Relaxed structures from a DFT study of the aqueous cleavage of the Si-Ge bond of SiH2(GeH3)-GeH3 (a cluster model of SiGe) by acid hydrolysis with H3O⁺; 3 further explicit waters

They can include metastable forms and fragments. Learned potentials proposed many of the starting structures.

The reactants' complex (2 Ge, 17 H, 4 O and 1 Si atoms, charge +1, singlet), relaxed in B3LYP-D4 in a continuum of water:
24
pbc="F F F"
Ge -2.414 0.917 1.085
Si -1.552 -1.043 0.016
Ge -0.187 -2.387 1.449
O 1.757 1.053 -1.094
O -0.326 2.111 -2.192
O 1.533 1.204 1.461
O 2.027 -1.414 -1.809
H -3.685 0.595 1.896
H -2.768 1.989 0.03
H -1.384 1.535 2.054
H -2.691 -1.866 -0.475
H -0.754 -0.636 -1.167
H 0.723 -1.519 2.344
H 0.727 -3.305 0.607
H -1.049 -3.271 2.373
H 2.957 -1.634 -1.979
H 0.92 1.456 -1.521
H 1.653 1.1 -0.074
H -0.158 3.03 -2.456
H -1.09 2.157 -1.592
H 1.513 0.313 1.85
H 0.669 1.586 1.693
H 1.738 -2.046 -1.13
H 1.843 0.072 -1.367

The products' complex (2 Ge, 17 H, 4 O and 1 Si atoms, charge +1, singlet), relaxed in B3LYP-D4 in a continuum of water:
24
pbc="F F F"
Ge 1.029 2.418 -1.563
Si -0.975 1.191 -2.013
Ge 0.44 0.847 2.24
O -0.198 -2.731 1.326
O -0.954 -0.319 -1.291
O 1.258 -1.745 -0.801
O -2.164 -1.349 0.689
H 1.02 3.034 -0.151
H 1.178 3.56 -2.591
H 2.259 1.496 -1.684
H -2.177 1.869 -1.472
H -1.145 1.026 -3.481
H 0.178 -0.273 3.265
H 1.394 0.332 1.152
H 1.077 2.053 2.954
H 0.193 -2.414 2.157
H 0.436 -2.461 0.617
H -1.354 -1.956 1.038
H -1.77 -0.855 -0.125
H -0.096 -0.82 -1.211
H 1.998 -1.172 -0.54
H 1.613 -2.332 -1.489
H -0.891 1.277 1.601
H -2.346 -0.676 1.371
